Relaxed structures from a DFT study of Mn on Mo's site beside a vacancy of Te in free-standing monolayer 2H-MoTe2

They can include metastable forms and reference structures, such as a clean host or a free molecule. Learned potentials proposed many of the starting structures, and made any amorphous part.

A slab (MnMo35Te71, charge -1, net moment 4 μB), relaxed in r2SCAN+rVV10:
107
Lattice="21.2375 0 0 -10.6187 18.3922 0 0 0 20" pbc="T T F"
Te 3.605 2.019 8.122
Te 17.629 2.018 8.124
Te -1.778 5.131 8.107
Te 1.774 5.129 8.108
Te 7.112 2.041 8.191
Te 10.617 2.047 8.224
Te 14.122 2.041 8.191
Te 8.847 5.12 8.196
Te 12.387 5.12 8.197
Te -3.543 8.208 8.17
Te 3.539 8.208 8.17
Te 7.078 8.185 8.195
Te 10.617 8.191 8.234
Te 14.156 8.185 8.195
Te -5.303 11.242 8.233
Te -1.763 11.242 8.187
Te 1.758 11.242 8.187
Te 5.298 11.241 8.233
Te 8.846 11.261 8.201
Te 12.388 11.261 8.201
Te -7.034 14.286 8.158
Te -3.523 14.3 8.2
Te -0.002 14.298 8.22
Te 3.518 14.299 8.2
Te 7.029 14.285 8.159
Te -8.788 17.388 8.199
Te -5.269 17.357 8.228
Te -1.756 17.364 8.192
Te 1.751 17.364 8.192
Te 5.263 17.356 8.226
Te 8.782 17.386 8.199
Te 5.275 5.115 8.285
Te 15.959 5.115 8.285
Te -0.002 8.132 8.291
Te 10.617 14.366 8.29
Mo 7.135 0.006 10.001
Mo 14.099 0.006 10.001
Mo 3.615 0.065 10.002
Mo 17.615 0.059 10.002
Te -0.003 1.868 10.005
Mo 5.334 2.979 10.001
Mo 15.899 2.979 10.001
Mo 8.841 3.084 10.001
Mo 12.393 3.084 10.001
Mo 2.156 3.288 10
Mo 19.077 3.294 10.001
Mo -0.002 5.967 9.999
Mo 10.617 6.118 10.001
Mo -3.433 6.226 10
Mo 3.429 6.225 10
Mo 7.11 6.164 10.001
Mo 14.124 6.164 10.001
Mo -1.83 9.23 10
Mo 1.826 9.23 10
Mo 5.3 9.172 10.001
Mo 8.82 9.227 10.002
Mo 12.413 9.227 10.002
Mo 15.933 9.172 10.001
Mo -0.002 12.236 10.001
Mo 10.617 12.248 10.003
Mo -7.087 12.289 10.003
Mo -3.501 12.27 10.001
Mo 3.497 12.269 10.001
Mo 7.082 12.288 10.003
Mo -8.686 15.334 10.004
Mo -5.3 15.282 10.002
Mo -1.774 15.336 10.001
Mo 1.769 15.336 10.001
Mo 5.295 15.281 10.002
Mo 8.681 15.332 10.004
Mn 10.615 17.648 10.005
Mo -0.002 18.369 10.001
Te 5.275 5.115 11.716
Te 15.959 5.116 11.716
Te -0.002 8.132 11.708
Te 10.617 14.366 11.717
Te 7.112 2.041 11.811
Te 10.617 2.047 11.777
Te 14.122 2.041 11.811
Te 8.846 5.12 11.805
Te 12.387 5.119 11.805
Te -3.543 8.208 11.831
Te 3.538 8.207 11.831
Te 7.077 8.184 11.807
Te 10.617 8.19 11.769
Te 14.156 8.184 11.807
Te -5.301 11.241 11.77
Te -1.762 11.241 11.815
Te 1.758 11.241 11.815
Te 5.297 11.24 11.77
Te 8.845 11.26 11.804
Te 12.388 11.26 11.804
Te -7.033 14.286 11.847
Te -3.522 14.3 11.803
Te -0.002 14.297 11.782
Te 3.517 14.299 11.803
Te 7.028 14.285 11.847
Te -8.786 17.388 11.808
Te -5.268 17.358 11.776
Te -1.755 17.364 11.811
Te 1.751 17.364 11.81
Te 5.262 17.356 11.778
Te 8.78 17.387 11.809
Te 3.605 2.021 11.88
Te 17.629 2.019 11.878
Te -1.778 5.132 11.893
Te 1.773 5.129 11.891

A slab (MnMo35Te71, charge -1, net moment 2 μB), relaxed in r2SCAN+rVV10:
107
Lattice="21.2375 0 0 -10.6187 18.3922 0 0 0 20" pbc="T T F"
Te 3.622 2.029 8.102
Te 17.611 2.028 8.102
Te -1.78 5.104 8.112
Te 1.777 5.104 8.113
Te 7.123 2.042 8.187
Te 10.617 2.046 8.23
Te 14.11 2.042 8.187
Te 8.849 5.125 8.194
Te 12.384 5.124 8.194
Te -3.541 8.2 8.169
Te 3.537 8.199 8.17
Te 7.078 8.188 8.193
Te 10.617 8.196 8.235
Te 14.155 8.188 8.193
Te -5.302 11.241 8.235
Te -1.762 11.234 8.187
Te 1.758 11.234 8.187
Te 5.298 11.241 8.235
Te 8.846 11.268 8.198
Te 12.387 11.268 8.197
Te -7.036 14.295 8.157
Te -3.522 14.299 8.198
Te -0.002 14.293 8.224
Te 3.518 14.298 8.198
Te 7.032 14.295 8.158
Te -8.783 17.411 8.196
Te -5.265 17.368 8.239
Te -1.752 17.36 8.186
Te 1.747 17.36 8.186
Te 5.26 17.368 8.239
Te 8.78 17.411 8.197
Te 5.281 5.113 8.292
Te 15.954 5.113 8.293
Te -0.002 8.112 8.297
Te 10.617 14.378 8.285
Mo 7.154 0.012 10
Mo 14.078 0.012 10
Mo 3.615 0.111 9.999
Mo 17.617 0.109 9.999
Te -0.002 1.869 10
Mo 5.342 2.966 10
Mo 15.891 2.965 10
Mo 8.84 3.092 10.001
Mo 12.394 3.092 10.001
Mo 2.181 3.255 10.001
Mo 19.051 3.257 10.001
Mo -0.002 5.937 9.999
Mo 10.617 6.121 10.001
Mo -3.426 6.217 10
Mo 3.423 6.216 10
Mo 7.118 6.17 10.001
Mo 14.115 6.17 10.001
Mo -1.831 9.221 10
Mo 1.826 9.221 10
Mo 5.298 9.168 10
Mo 8.819 9.235 10
Mo 12.415 9.235 10
Mo 15.935 9.168 10
Mo -0.002 12.228 10.001
Mo -7.09 12.295 10
Mo -3.498 12.269 10
Mo 3.494 12.268 10
Mo 7.085 12.295 10
Mo 10.617 12.259 9.999
Mo -5.3 15.279 10
Mo -1.776 15.336 10.001
Mo 1.772 15.336 10.001
Mo 5.296 15.279 10
Mo -8.691 15.351 9.999
Mo 8.688 15.351 9.999
Mn 10.618 17.641 9.998
Mo -0.002 18.358 10.001
Te 5.28 5.113 11.708
Te 15.954 5.113 11.708
Te -0.002 8.112 11.703
Te 10.617 14.379 11.713
Te 7.123 2.042 11.814
Te 10.617 2.046 11.772
Te 14.111 2.041 11.814
Te 8.849 5.125 11.808
Te 12.385 5.125 11.808
Te -3.542 8.2 11.831
Te 3.537 8.199 11.831
Te 7.078 8.189 11.808
Te 10.617 8.197 11.766
Te 14.155 8.188 11.808
Te -5.303 11.242 11.766
Te -1.762 11.234 11.815
Te 1.758 11.234 11.815
Te 5.298 11.241 11.766
Te 8.847 11.269 11.802
Te 12.387 11.268 11.802
Te -7.037 14.295 11.841
Te -3.523 14.299 11.802
Te -0.002 14.293 11.778
Te 3.519 14.298 11.802
Te 7.033 14.295 11.841
Te -8.784 17.411 11.801
Te -5.266 17.368 11.761
Te -1.752 17.36 11.815
Te 1.747 17.36 11.815
Te 5.261 17.368 11.761
Te 8.781 17.411 11.8
Te 3.622 2.029 11.898
Te 17.612 2.027 11.898
Te -1.78 5.105 11.888
Te 1.777 5.104 11.887

A slab (MnMo35Te71, charge -1, net moment 6 μB), relaxed in r2SCAN+rVV10:
107
Lattice="21.2375 0 0 -10.6187 18.3922 0 0 0 20" pbc="T T F"
Te 3.581 2.014 8.144
Te -1.76 5.217 8.058
Te 1.769 5.179 8.101
Te 7.106 2.041 8.193
Te 10.626 2.045 8.211
Te 14.156 2.033 8.197
Te 17.712 1.99 8.215
Te 8.849 5.11 8.2
Te 12.402 5.105 8.209
Te -3.549 8.228 8.182
Te 3.545 8.228 8.17
Te 7.078 8.176 8.198
Te 10.62 8.17 8.219
Te 14.162 8.175 8.199
Te -5.305 11.249 8.213
Te 5.297 11.239 8.213
Te 8.844 11.238 8.207
Te 12.392 11.234 8.203
Te -1.768 11.259 8.189
Te 1.757 11.261 8.187
Te -7.062 14.29 8.185
Te -3.533 14.307 8.203
Te -0.006 14.308 8.208
Te 3.518 14.295 8.203
Te 7.041 14.278 8.186
Te 10.618 14.302 8.221
Te 5.231 17.323 8.152
Te -8.78 17.368 8.17
Te -5.265 17.355 8.195
Te -1.758 17.369 8.194
Te 1.754 17.369 8.205
Te 8.784 17.351 8.219
Te 5.268 5.117 8.274
Te 15.975 5.114 8.262
Te 0.005 8.177 8.28
Mo 3.632 0.005 9.994
Te -0.007 1.907 9.978
Mo 5.327 2.989 9.995
Mo 15.914 3.011 10.001
Mo 8.854 3.071 9.999
Mo 12.401 3.055 10.001
Mo 2.129 3.347 9.99
Mo 19.154 3.462 9.998
Mo -0.007 6.027 9.999
Mo 10.622 6.115 10.001
Mo 14.159 6.149 10.002
Mo -3.443 6.228 10.002
Mo 3.437 6.244 9.997
Mo 7.1 6.151 9.999
Mo -5.314 9.201 10.001
Mo -1.821 9.247 10.001
Mo 5.305 9.19 10
Mo 8.837 9.199 10
Mo 12.402 9.196 10.001
Mo 1.828 9.252 10
Mo 10.623 12.248 9.998
Mo -7.078 12.266 9.999
Mo -3.521 12.271 10
Mo -0.006 12.261 10
Mo 3.511 12.263 10
Mo 7.064 12.26 9.999
Mo -8.797 15.299 9.995
Mo -5.307 15.313 9.997
Mo -1.77 15.336 9.999
Mo 1.761 15.327 10
Mo 5.282 15.315 9.999
Mo 8.784 15.263 9.996
Mn 10.661 17.683 9.992
Mo 6.918 18.284 9.998
Mo -3.504 18.39 9.997
Mo -0.007 18.386 10
Mo 3.526 18.376 10.001
Te 5.266 5.114 11.72
Te 15.976 5.112 11.742
Te 0.007 8.175 11.72
Te 3.577 2.014 11.842
Te 7.102 2.04 11.801
Te 10.623 2.044 11.789
Te 14.157 2.031 11.806
Te 17.718 1.988 11.784
Te 8.847 5.109 11.799
Te 12.401 5.104 11.794
Te -3.549 8.228 11.821
Te 3.545 8.225 11.828
Te 7.077 8.175 11.801
Te 10.619 8.17 11.782
Te 14.161 8.176 11.804
Te 5.297 11.239 11.786
Te 8.845 11.239 11.791
Te 12.391 11.237 11.795
Te -5.306 11.251 11.786
Te -1.768 11.26 11.811
Te 1.757 11.261 11.813
Te -7.063 14.293 11.809
Te -3.535 14.309 11.793
Te -0.007 14.308 11.791
Te 3.519 14.295 11.796
Te 7.043 14.28 11.811
Te 10.619 14.305 11.772
Te 5.234 17.323 11.847
Te -8.783 17.37 11.817
Te -5.268 17.356 11.796
Te -1.76 17.369 11.803
Te 1.754 17.368 11.795
Te 8.79 17.353 11.772
Te -1.759 5.213 11.942
Te 1.771 5.17 11.891

A slab (MnMo35Te71, charge -1, net moment 4 μB), relaxed in HSE06:
107
Lattice="21.0747 0 0 -10.5374 18.2512 0 0 0 20" pbc="T T F"
Te -1.759 5.123 8.099
Te 1.761 5.122 8.099
Te 3.577 1.99 8.151
Te 7.059 2.014 8.192
Te 10.537 2.025 8.234
Te 14.016 2.014 8.192
Te 17.499 1.989 8.152
Te 8.779 5.069 8.202
Te 12.296 5.069 8.202
Te 7.025 8.11 8.196
Te 10.537 8.116 8.248
Te 14.05 8.11 8.196
Te -3.514 8.154 8.169
Te 3.514 8.154 8.169
Te -5.256 11.145 8.249
Te 5.256 11.144 8.249
Te -1.746 11.159 8.187
Te 1.745 11.159 8.187
Te 8.778 11.16 8.204
Te 12.297 11.16 8.204
Te -6.958 14.152 8.151
Te -3.486 14.181 8.204
Te 0 14.184 8.232
Te 3.485 14.181 8.204
Te 6.958 14.151 8.151
Te -8.691 17.214 8.192
Te -5.21 17.202 8.226
Te -1.737 17.226 8.199
Te 1.737 17.226 8.199
Te 5.209 17.201 8.225
Te 8.689 17.213 8.192
Te 5.228 5.073 8.302
Te 15.848 5.073 8.301
Te 0 8.085 8.31
Te 10.537 14.239 8.312
Mo 3.608 0.006 10.002
Mo 17.465 0.002 10.002
Te 0 1.898 10.002
Mo 5.308 2.946 10.001
Mo 15.767 2.946 10
Mo 8.77 3.051 10
Mo 12.305 3.051 10
Mo 2.142 3.323 10.001
Mo 18.933 3.325 10.001
Mo 0.001 5.927 10
Mo 7.061 6.114 10
Mo 10.538 6.051 10
Mo 14.014 6.113 10
Mo -3.393 6.201 10
Mo 3.393 6.2 10
Mo 5.264 9.083 10.001
Mo 8.745 9.148 10.001
Mo 12.33 9.148 10.001
Mo 15.811 9.084 10.001
Mo -1.828 9.175 10.001
Mo 1.828 9.175 10.001
Mo 0 12.133 10.002
Mo 10.537 12.125 10.003
Mo -7.034 12.185 10.002
Mo -3.461 12.175 10.002
Mo 3.461 12.174 10.002
Mo 7.034 12.184 10.002
Mo -5.247 15.144 10.003
Mo 5.247 15.145 10.003
Mo -8.58 15.176 10.003
Mo -1.761 15.214 10.002
Mo 1.76 15.214 10.002
Mo 8.58 15.174 10.003
Mn 10.536 17.502 10.002
Mo -3.453 18.248 10.002
Mo 0 18.221 10.002
Mo 3.453 18.248 10.001
Te 5.228 5.074 11.699
Te 15.848 5.074 11.699
Te 0 8.085 11.69
Te 10.537 14.239 11.695
Te 7.059 2.015 11.809
Te 10.537 2.026 11.768
Te 14.016 2.015 11.809
Te 17.499 1.99 11.849
Te 8.779 5.07 11.799
Te 12.296 5.07 11.799
Te 7.025 8.11 11.806
Te 10.537 8.115 11.753
Te 14.05 8.11 11.805
Te -3.514 8.154 11.832
Te 3.514 8.153 11.832
Te -5.256 11.144 11.755
Te 5.256 11.143 11.755
Te -1.746 11.158 11.816
Te 1.745 11.158 11.816
Te 8.777 11.159 11.8
Te 12.297 11.159 11.8
Te -3.485 14.181 11.801
Te 0 14.183 11.772
Te 3.485 14.181 11.801
Te -8.691 17.215 11.813
Te -5.21 17.203 11.778
Te -1.737 17.226 11.805
Te 1.737 17.226 11.805
Te 5.209 17.201 11.779
Te 8.689 17.214 11.813
Te 3.577 1.991 11.85
Te -1.759 5.124 11.901
Te 1.76 5.123 11.901
Te -6.958 14.151 11.854
Te 6.957 14.15 11.854

A slab (MnMo35Te71, charge -1, net moment 6 μB), relaxed in HSE06:
107
Lattice="21.0747 0 0 -10.5374 18.2512 0 0 0 20" pbc="T T F"
Te -1.745 5.185 8.062
Te 1.758 5.151 8.104
Te 3.559 1.99 8.172
Te 7.055 2.015 8.197
Te 10.543 2.026 8.218
Te 14.041 2.009 8.197
Te 17.566 1.967 8.226
Te 8.781 5.065 8.207
Te 12.308 5.061 8.214
Te 7.027 8.107 8.201
Te 10.54 8.103 8.228
Te 14.052 8.109 8.201
Te -3.52 8.169 8.18
Te 3.52 8.166 8.172
Te 5.255 11.144 8.224
Te 8.777 11.147 8.213
Te 12.3 11.146 8.21
Te -5.259 11.155 8.224
Te -1.751 11.172 8.191
Te 1.746 11.172 8.189
Te -6.987 14.165 8.184
Te -3.498 14.189 8.209
Te -0.004 14.192 8.217
Te 3.487 14.177 8.208
Te 6.974 14.152 8.185
Te 10.539 14.191 8.245
Te -8.686 17.207 8.177
Te -5.209 17.205 8.196
Te -1.741 17.23 8.201
Te 1.737 17.229 8.209
Te 5.179 17.178 8.154
Te 8.687 17.19 8.222
Te 5.225 5.074 8.289
Te 15.857 5.073 8.274
Te 0.007 8.117 8.293
Te -0.012 1.92 10
Mo 5.305 2.961 10
Mo 8.785 3.041 9.999
Mo 12.307 3.027 9.999
Mo 15.776 2.98 9.999
Mo 2.116 3.35 10.001
Mo 18.987 3.452 10.001
Mo -0.005 5.981 10
Mo 7.05 6.103 9.999
Mo 10.541 6.06 9.999
Mo 14.048 6.103 9.999
Mo -3.41 6.196 9.999
Mo 3.407 6.209 9.999
Mo 5.268 9.107 9.999
Mo 8.766 9.125 9.999
Mo 12.313 9.124 9.999
Mo 15.802 9.118 9.999
Mo -1.813 9.183 9.999
Mo 1.823 9.187 9.999
Mo 10.542 12.141 10
Mo -7.018 12.166 10
Mo -3.484 12.172 9.999
Mo -0.003 12.157 9.999
Mo 3.479 12.165 9.999
Mo 7.01 12.159 9.999
Mo 8.687 15.127 10
Mo -8.69 15.154 10.001
Mo -5.254 15.181 10
Mo -1.755 15.213 9.999
Mo 1.749 15.205 9.999
Mo 5.235 15.182 10
Mn 10.576 17.533 10.003
Mo 6.844 18.129 10
Mo -6.903 18.22 10.001
Mo -3.471 18.241 10
Mo -0.004 18.24 9.999
Mo 3.49 18.229 9.999
Te 5.226 5.074 11.709
Te 15.857 5.073 11.724
Te 0.007 8.118 11.705
Te 3.56 1.991 11.829
Te 7.056 2.016 11.801
Te 10.543 2.026 11.78
Te 14.04 2.009 11.801
Te 17.565 1.967 11.774
Te 8.781 5.065 11.791
Te 12.308 5.061 11.784
Te 7.027 8.107 11.797
Te 10.54 8.103 11.77
Te 14.052 8.108 11.797
Te -3.52 8.169 11.818
Te 3.52 8.167 11.826
Te 5.254 11.144 11.774
Te 8.777 11.146 11.786
Te 12.3 11.145 11.789
Te -5.259 11.154 11.775
Te -1.751 11.171 11.808
Te 1.745 11.172 11.809
Te -6.987 14.164 11.816
Te -3.497 14.189 11.79
Te -0.004 14.192 11.781
Te 3.487 14.177 11.791
Te 6.973 14.152 11.814
Te 10.538 14.19 11.756
Te -8.684 17.207 11.826
Te -5.208 17.205 11.804
Te -1.74 17.23 11.797
Te 1.737 17.229 11.79
Te 5.178 17.178 11.845
Te 8.685 17.189 11.78
Te -1.746 5.187 11.938
Te 1.759 5.153 11.895

A slab (MnMo35Te71, charge -1, net moment 2 μB), relaxed in HSE06:
107
Lattice="21.0747 0 0 -10.5374 18.2512 0 0 0 20" pbc="T T F"
Te 3.597 2.002 8.125
Te 17.478 2.002 8.125
Te -1.764 5.093 8.106
Te 1.765 5.093 8.107
Te 7.072 2.014 8.188
Te 10.537 2.022 8.239
Te 14.003 2.014 8.189
Te 8.782 5.074 8.197
Te 12.293 5.074 8.197
Te -3.512 8.145 8.168
Te 3.512 8.145 8.168
Te 7.027 8.114 8.194
Te 10.538 8.119 8.245
Te 14.048 8.114 8.194
Te -5.255 11.143 8.245
Te -1.745 11.15 8.186
Te 1.745 11.15 8.186
Te 5.255 11.143 8.245
Te 8.779 11.165 8.2
Te 12.296 11.165 8.201
Te -6.968 14.162 8.158
Te -3.489 14.179 8.201
Te 0 14.177 8.234
Te 3.489 14.179 8.201
Te 6.968 14.162 8.158
Te -8.682 17.239 8.194
Te -5.201 17.213 8.233
Te -1.731 17.219 8.188
Te 1.731 17.219 8.188
Te 5.2 17.213 8.233
Te 8.683 17.239 8.195
Te 5.234 5.071 8.308
Te 15.841 5.071 8.308
Te 0 8.062 8.315
Te 10.537 14.245 8.289
Mo 7.111 -0.001 9.999
Mo 13.963 -0.001 9.999
Mo 3.62 0.058 9.998
Mo 17.454 0.057 9.998
Te 0 1.885 10
Mo 5.315 2.933 9.999
Mo 15.76 2.933 9.999
Mo 8.769 3.059 9.999
Mo 12.305 3.059 9.999
Mo 2.164 3.278 10
Mo 18.909 3.279 10
Mo 0 5.894 10.001
Mo 7.07 6.119 9.999
Mo 10.538 6.055 9.999
Mo 14.005 6.119 9.999
Mo -3.388 6.192 10
Mo 3.388 6.192 10
Mo 5.262 9.081 9.999
Mo 15.813 9.082 9.999
Mo -1.828 9.165 10
Mo 1.828 9.165 10
Mo 8.748 9.153 9.998
Mo 12.327 9.153 9.998
Mo 0 12.124 10
Mo 10.537 12.145 9.997
Mo -7.033 12.186 9.998
Mo -3.461 12.171 9.999
Mo 3.461 12.171 9.999
Mo 7.034 12.186 9.998
Mo -5.251 15.146 9.998
Mo 5.251 15.146 9.998
Mo -8.611 15.194 9.997
Mo -1.763 15.215 9.999
Mo 1.763 15.215 9.999
Mo 8.611 15.193 9.997
Mn 10.538 17.49 9.998
Mo 0 18.205 9.999
Te 5.235 5.07 11.69
Te 15.841 5.07 11.69
Te 0 8.062 11.685
Te 10.537 14.245 11.704
Te 7.072 2.014 11.809
Te 10.537 2.023 11.759
Te 14.003 2.014 11.809
Te 8.782 5.074 11.8
Te 12.293 5.074 11.8
Te -3.513 8.145 11.832
Te 3.513 8.145 11.831
Te 7.027 8.115 11.803
Te 10.537 8.12 11.752
Te 14.048 8.114 11.803
Te -5.256 11.144 11.752
Te 5.256 11.144 11.752
Te -1.746 11.15 11.814
Te 1.746 11.15 11.814
Te 8.78 11.166 11.794
Te 12.295 11.166 11.794
Te -6.969 14.163 11.837
Te -3.49 14.18 11.797
Te 0 14.178 11.765
Te 3.49 14.18 11.797
Te 6.969 14.163 11.837
Te -8.683 17.238 11.801
Te -5.201 17.213 11.764
Te -1.731 17.219 11.81
Te 1.731 17.219 11.81
Te 5.201 17.213 11.764
Te 8.683 17.238 11.8
Te 3.598 2.001 11.872
Te 17.477 2.001 11.872
Te -1.765 5.093 11.894
Te 1.766 5.093 11.893

A slab (MnMo35Te71, charge -2, net moment 3 μB), relaxed in r2SCAN+rVV10:
107
Lattice="21.2375 0 0 -10.6187 18.3922 0 0 0 20" pbc="T T F"
Te 3.62 2.027 8.1
Te 17.63 2.009 8.125
Te -1.774 5.137 8.098
Te 1.77 5.112 8.116
Te 7.127 2.035 8.179
Te 10.621 2.042 8.223
Te 14.12 2.033 8.181
Te 8.848 5.118 8.195
Te 12.394 5.116 8.197
Te -3.54 8.214 8.165
Te 3.534 8.203 8.164
Te 7.075 8.18 8.193
Te 10.619 8.188 8.23
Te 14.161 8.183 8.193
Te -5.303 11.249 8.229
Te -1.763 11.243 8.183
Te 1.756 11.239 8.183
Te 5.295 11.236 8.228
Te 8.846 11.26 8.194
Te 12.389 11.263 8.195
Te -7.043 14.302 8.153
Te -3.524 14.304 8.193
Te -0.003 14.296 8.217
Te 3.516 14.294 8.193
Te 7.031 14.285 8.156
Te 5.254 17.349 8.214
Te -8.813 17.423 8.204
Te -5.272 17.371 8.235
Te -1.751 17.36 8.183
Te 1.751 17.359 8.187
Te 8.77 17.386 8.183
Te 5.271 5.104 8.292
Te 15.97 5.108 8.287
Te 0 8.129 8.294
Te 10.62 14.371 8.272
Mo 7.156 0.01 9.996
Mo 14.096 0 9.996
Mo 17.6 0.036 9.994
Mo 3.606 0.103 9.994
Te 0.001 1.926 9.996
Mo 5.359 2.952 9.998
Mo 15.884 2.964 9.998
Mo 8.845 3.081 9.998
Mo 12.397 3.076 9.998
Mo 2.215 3.277 10.001
Mo 19.038 3.327 10.001
Mo -0.006 5.968 10
Mo 10.62 6.115 9.997
Mo -3.428 6.242 9.999
Mo 3.423 6.234 9.999
Mo 7.113 6.161 9.998
Mo 14.131 6.162 9.998
Mo -1.83 9.236 9.998
Mo 1.829 9.233 9.998
Mo 5.296 9.168 9.997
Mo 8.821 9.226 9.996
Mo 12.415 9.228 9.995
Mo 15.935 9.18 9.997
Mo -0.003 12.237 9.997
Mo -7.089 12.299 9.994
Mo -3.499 12.277 9.996
Mo 3.495 12.268 9.996
Mo 7.08 12.283 9.994
Mo 10.617 12.256 9.993
Mo -5.301 15.281 9.994
Mo -1.775 15.337 9.996
Mo 1.77 15.331 9.996
Mo 5.289 15.279 9.994
Mo 8.697 15.331 9.992
Mo -8.704 15.353 9.991
Mn 10.584 17.723 9.989
Mo -0.001 18.359 9.996
Te 5.271 5.104 11.705
Te 15.969 5.107 11.709
Te 0 8.13 11.703
Te 10.62 14.372 11.711
Te 7.127 2.033 11.816
Te 10.621 2.041 11.771
Te 14.12 2.032 11.813
Te 8.849 5.118 11.801
Te 12.394 5.116 11.799
Te -3.542 8.216 11.831
Te 3.535 8.205 11.833
Te 7.076 8.182 11.801
Te 10.619 8.19 11.762
Te 14.16 8.185 11.801
Te -1.764 11.245 11.811
Te 1.757 11.241 11.811
Te 5.296 11.238 11.763
Te -5.304 11.251 11.762
Te 8.847 11.262 11.794
Te 12.388 11.266 11.793
Te -7.045 14.303 11.832
Te -3.526 14.305 11.797
Te -0.003 14.297 11.775
Te 3.517 14.295 11.797
Te 7.033 14.287 11.83
Te 5.256 17.348 11.775
Te -8.816 17.422 11.779
Te -5.273 17.369 11.754
Te -1.751 17.359 11.809
Te 1.751 17.358 11.805
Te 8.774 17.387 11.8
Te 3.621 2.022 11.895
Te 17.629 2.004 11.87
Te -1.775 5.138 11.902
Te 1.771 5.112 11.884

A slab (MnMo35Te71, charge -2, net moment 5 μB), relaxed in r2SCAN+rVV10:
107
Lattice="21.2375 0 0 -10.6187 18.3922 0 0 0 20" pbc="T T F"
Te -1.768 5.175 8.088
Te 1.764 5.176 8.088
Te 3.57 2.002 8.16
Te 7.101 2.032 8.192
Te 10.617 2.042 8.224
Te 14.132 2.032 8.192
Te 17.663 2.001 8.158
Te 8.84 5.11 8.203
Te 12.394 5.111 8.202
Te -3.543 8.226 8.168
Te 3.54 8.226 8.169
Te 7.073 8.177 8.199
Te 10.617 8.178 8.231
Te 14.161 8.177 8.199
Te -5.3 11.243 8.226
Te 5.296 11.243 8.225
Te 8.844 11.247 8.205
Te 12.39 11.248 8.205
Te -1.762 11.256 8.186
Te 1.759 11.255 8.186
Te -7.046 14.285 8.176
Te -3.524 14.299 8.201
Te -0.002 14.301 8.216
Te 3.52 14.298 8.201
Te 7.043 14.284 8.176
Te 10.617 14.329 8.25
Te -5.257 17.343 8.208
Te 5.253 17.343 8.21
Te -8.782 17.368 8.19
Te -1.755 17.361 8.195
Te 1.75 17.361 8.194
Te 8.779 17.368 8.19
Te 5.256 5.109 8.29
Te 15.98 5.109 8.292
Te -0.002 8.162 8.293
Te -0.003 1.936 10.003
Mo 5.33 2.972 10.001
Mo 15.905 2.97 10.001
Mo 8.838 3.071 10.002
Mo 12.397 3.072 10.002
Mo 2.141 3.378 10
Mo 19.089 3.378 10
Mo -0.002 6.002 10.001
Mo 10.617 6.11 10.002
Mo 7.097 6.156 10.002
Mo 14.136 6.156 10.002
Mo -3.417 6.254 10.001
Mo 3.416 6.252 10.001
Mo -5.302 9.182 10.001
Mo 5.299 9.182 10.002
Mo 8.824 9.21 10.002
Mo 12.41 9.21 10.002
Mo -1.834 9.251 10.001
Mo 1.829 9.25 10.001
Mo -0.002 12.247 10.001
Mo 10.617 12.249 10.001
Mo -7.075 12.272 10.001
Mo -3.504 12.27 10.001
Mo 3.501 12.269 10.001
Mo 7.072 12.272 10.001
Mo -8.752 15.29 9.999
Mo -5.292 15.291 10
Mo -1.77 15.331 10.001
Mo 1.766 15.331 10.001
Mo 5.288 15.291 10
Mo 8.749 15.29 9.999
Mn 10.618 17.665 9.998
Mo -6.986 18.382 10
Mo -3.49 18.385 10.001
Mo -0.002 18.367 10.001
Mo 3.485 18.385 10.001
Mo 6.983 18.384 10
Te 5.255 5.109 11.713
Te 15.98 5.109 11.711
Te -0.002 8.162 11.709
Te 3.57 2.001 11.84
Te 7.101 2.032 11.81
Te 10.617 2.042 11.779
Te 14.133 2.032 11.81
Te 17.664 2 11.842
Te 8.84 5.11 11.801
Te 12.394 5.11 11.801
Te -3.543 8.226 11.834
Te 3.539 8.225 11.834
Te 7.073 8.177 11.805
Te 10.617 8.178 11.773
Te 14.161 8.177 11.805
Te -5.3 11.243 11.777
Te 5.296 11.243 11.777
Te 8.844 11.248 11.798
Te 12.39 11.248 11.798
Te -1.762 11.255 11.817
Te 1.759 11.255 11.817
Te -7.047 14.286 11.824
Te -3.524 14.299 11.801
Te -0.002 14.301 11.786
Te 3.521 14.299 11.801
Te 7.044 14.285 11.824
Te 10.617 14.33 11.75
Te -5.258 17.343 11.793
Te 5.254 17.343 11.791
Te -8.784 17.368 11.808
Te -1.755 17.361 11.808
Te 1.751 17.361 11.808
Te 8.781 17.368 11.808
Te -1.768 5.175 11.912
Te 1.764 5.176 11.912
